Relaxed surfaces of Mg2AlTaN4 (Pmn21)

Miller indices refer to the conventional cell with roughly a = 6.5 Å, b = 5.8 Å, c = 5.2 Å. A slab's termination, or an adsorbate's site, needn't be the most stable one. Unless it was free, the lattice is the bulk crystal's, which may come from another functional.

A (010) slab (4 Al, 8 Mg, 16 N and 4 Ta atoms), relaxed in r2SCAN:
32
Lattice="5.156 0 0 0 6.5723 0 0 0 24.602" pbc="T T F"
N 3.133 1.627 7.576
N 3.133 4.946 7.576
Mg 5.138 1.636 7.651
Mg 5.138 4.937 7.651
Al 2.627 0 8.371
Ta 2.615 3.286 8.432
N 0.732 0 8.515
N 0.661 3.286 8.577
N 3.281 0 10.2
Ta 0.04 0 10.339
N 3.289 3.286 10.262
Al 0.008 3.286 10.379
N 0.534 1.668 11.246
N 0.534 4.905 11.246
Mg 2.656 1.649 11.313
Mg 2.656 4.923 11.313
Mg 0.078 1.637 13.289
Mg 0.078 4.935 13.289
N 3.112 1.618 13.356
N 3.112 4.954 13.356
Al 2.586 0 14.223
N 0.711 0 14.34
Ta 2.618 3.286 14.263
N 0.703 3.286 14.402
N 3.239 0 16.025
N 3.31 3.286 16.087
Ta 0.037 0 16.17
Al 0.049 3.286 16.231
N 0.555 1.66 17.026
Mg 2.56 1.65 16.952
N 0.555 4.913 17.026
Mg 2.56 4.922 16.952

A (110) slab (6 Al, 12 Mg, 24 N and 6 Ta atoms), relaxed in r2SCAN:
48
Lattice="5.156 0 0 0 8.7804 0 0 0 27.2534" pbc="T T F"
N 0.757 8.199 7.45
Al 2.5 7.992 7.766
N 3.15 6.303 7.926
Mg 0.012 6.394 7.903
N 0.577 2.433 8.591
N 3.241 0.581 8.711
Mg 2.578 2.497 8.661
Ta 0.056 0.639 8.795
Ta 2.614 5.666 9.687
N 0.679 5.766 9.741
Mg 0.07 3.778 10.009
N 3.126 3.821 10.112
N 0.517 8.743 10.621
Mg 2.641 0.06 10.713
N 3.282 6.897 11.014
Al 0.021 6.971 11.074
Al 2.605 3.207 11.841
N 0.72 3.284 11.907
Mg 0.077 1.337 12.134
N 3.11 1.411 12.215
N 0.524 6.34 12.806
Mg 2.643 6.377 12.904
N 3.262 4.399 13.162
Ta 0.035 4.482 13.24
Ta 2.613 0.78 14.013
N 0.684 0.863 14.091
Mg 0.065 7.666 14.35
N 3.102 7.703 14.447
N 0.532 3.851 15.038
Mg 2.655 3.925 15.12
N 3.298 1.978 15.346
Al 0.027 2.055 15.412
N 0.704 7.145 16.24
Al 2.599 7.071 16.179
Mg 0.063 5.202 16.54
N 3.095 5.3 16.632
N 0.548 1.441 17.141
Mg 2.648 1.484 17.244
N 3.257 8.276 17.512
Ta 0.036 8.377 17.566
Ta 2.634 4.623 18.458
N 0.663 4.681 18.542
Mg 0 2.765 18.592
N 3.155 2.829 18.662
N 0.572 7.74 19.327
Mg 2.59 7.648 19.35
Al 5.078 6.05 19.488
N 3.335 5.843 19.803

A (120) slab (8 Al, 16 Mg, 32 N and 8 Ta atoms), relaxed in r2SCAN:
64
Lattice="5.156 0 0 0 14.3763 0 0 0 26.4335" pbc="T T F"
N 3.154 3.762 7.543
Mg 0.001 3.885 7.57
N 0.765 5.723 7.684
Al 2.505 5.413 7.923
N 3.133 0.726 8.917
Mg 5.142 0.777 8.965
Ta 2.615 2.58 9.007
N 0.662 2.674 9.095
N 3.246 6.431 9.24
Ta 0.06 6.463 9.339
N 0.581 8.232 9.685
Mg 2.583 8.281 9.761
N 3.131 12.133 10.23
Mg 5.152 12.13 10.285
Al 2.622 13.943 10.308
N 0.724 14.001 10.422
N 3.275 3.362 10.662
Al 0.01 3.423 10.756
N 0.519 5.242 10.865
Mg 2.645 5.307 10.974
Mg 0.07 9.074 11.45
N 3.131 9.095 11.54
Ta 2.618 10.995 11.702
N 0.681 11.039 11.828
N 3.275 0.319 11.975
Ta 0.038 0.377 12.089
N 0.521 2.28 12.218
Mg 2.655 2.29 12.312
Mg 0.088 6.092 12.73
N 3.112 6.131 12.829
Al 2.602 7.977 12.98
N 0.726 8.012 13.085
N 3.304 11.726 13.348
Al 0.024 11.762 13.454
N 0.534 13.608 13.604
Mg 2.666 13.647 13.704
Mg 0.077 3.073 14.121
N 3.099 3.083 14.215
Ta 2.616 4.986 14.344
N 0.697 5.044 14.459
N 3.259 8.7 14.606
Ta 0.04 8.744 14.731
N 0.553 10.644 14.894
Mg 2.648 10.665 14.983
Mg 0.067 0.056 15.459
N 3.097 0.121 15.569
Al 2.588 1.939 15.678
N 0.697 2 15.771
N 3.302 5.738 16.011
Al 0.044 5.796 16.126
Mg 2.574 7.609 16.148
N 0.553 7.605 16.204
Mg 0.005 11.458 16.672
N 3.159 11.507 16.749
Ta 2.638 13.276 17.094
N 0.668 13.308 17.194
N 3.24 2.689 17.339
Ta 0.037 2.782 17.427
N 0.555 4.637 17.517
Mg 2.564 4.585 17.469
Al 5.083 14.326 18.511
N 3.343 14.015 18.749
Mg 2.579 1.478 18.864
N 0.576 1.6 18.89

A (230) slab (14 Al, 28 Mg, 56 N and 14 Ta atoms), relaxed in r2SCAN:
112
Lattice="5.156 0 0 0 22.8987 0 0 0 28.2749" pbc="T T F"
N 3.153 20.556 7.52
Mg 0 20.681 7.53
N 0.765 22.523 7.453
Al 2.505 22.238 7.723
N 3.245 0.497 8.921
Ta 0.058 0.54 9.016
Ta 2.614 19.54 9.104
N 0.581 2.337 9.181
N 0.759 8.192 9.152
N 3.132 17.686 9.231
N 0.66 19.644 9.18
Mg 2.582 2.384 9.258
N 3.152 6.243 9.27
Mg 0.014 6.337 9.265
Mg 5.142 17.741 9.271
Al 2.501 7.933 9.424
N 3.243 9.1 10.608
Ta 0.059 9.141 10.702
Al 2.621 16.688 10.745
N 3.273 20.507 10.658
Al 0.008 20.575 10.745
N 0.516 22.396 10.665
Mg 0.071 3.379 10.83
N 0.579 10.94 10.822
N 0.723 16.757 10.849
Mg 2.643 22.473 10.77
N 3.129 3.4 10.938
Ta 2.616 5.29 10.88
Mg 2.582 11.001 10.897
N 3.13 14.881 10.891
Mg 5.152 14.882 10.945
N 0.681 5.378 10.954
N 3.275 17.629 12.312
N 0.522 19.601 12.318
Mg 0.08 0.566 12.415
N 3.285 6.247 12.419
N 0.52 8.135 12.373
Ta 0.036 17.699 12.418
Mg 2.652 19.626 12.416
N 3.109 0.621 12.507
Al 2.606 2.459 12.51
Al 0.025 6.31 12.493
Mg 2.645 8.214 12.477
Mg 0.07 11.988 12.478
Ta 2.617 13.928 12.491
N 0.721 2.522 12.593
N 3.129 12.022 12.565
N 0.68 13.985 12.61
N 3.264 3.378 14.036
N 3.303 14.848 14.039
Ta 0.037 3.446 14.13
N 0.525 5.357 14.077
Mg 0.087 9.195 14.122
Al 2.601 11.095 14.137
Al 0.023 14.896 14.138
N 0.534 16.744 14.058
Mg 0.07 20.618 14.099
Ta 2.615 22.545 14.145
Mg 2.648 5.373 14.176
N 3.112 9.247 14.217
N 0.725 11.143 14.235
Mg 2.665 16.796 14.153
N 3.103 20.634 14.198
N 0.686 22.613 14.239
N 3.299 0.57 15.682
N 3.258 12.006 15.665
N 0.551 13.969 15.71
Al 0.028 0.633 15.765
N 0.531 2.471 15.768
Ta 0.039 12.063 15.783
Mg 2.648 14.003 15.797
Mg 0.067 17.777 15.798
Al 2.603 19.681 15.782
Mg 2.658 2.526 15.86
Mg 0.074 6.365 15.859
Ta 2.614 8.292 15.857
N 3.098 17.856 15.902
N 0.707 19.744 15.856
N 3.1 6.39 15.957
N 0.697 8.362 15.963
Mg 2.574 11.109 17.33
N 3.259 20.613 17.321
N 0.551 22.591 17.337
N 3.301 9.234 17.426
N 0.552 11.11 17.384
Mg 0.004 14.99 17.378
Ta 0.038 20.701 17.395
Mg 2.649 22.612 17.444
Mg 0.065 3.518 17.505
Al 2.586 5.416 17.53
Al 0.043 9.303 17.53
N 3.157 15.051 17.453
N 3.094 3.595 17.61
N 0.695 5.484 17.617
Ta 2.637 16.85 17.573
N 0.665 16.891 17.667
Al 5.079 18.058 18.85
Mg 0.004 0.708 19.017
Mg 2.564 8.25 19.004
N 0.554 8.305 19.044
N 0.574 19.748 19.005
Mg 2.592 19.654 19.01
N 3.159 0.755 19.094
N 3.238 6.347 19.095
N 3.337 17.799 19.123
Ta 0.036 6.451 19.171
Ta 2.636 2.552 19.259
N 0.667 2.595 19.354
Al 5.083 3.753 20.552
Mg 2.578 5.31 20.744
N 3.343 3.468 20.821
N 0.575 5.434 20.755
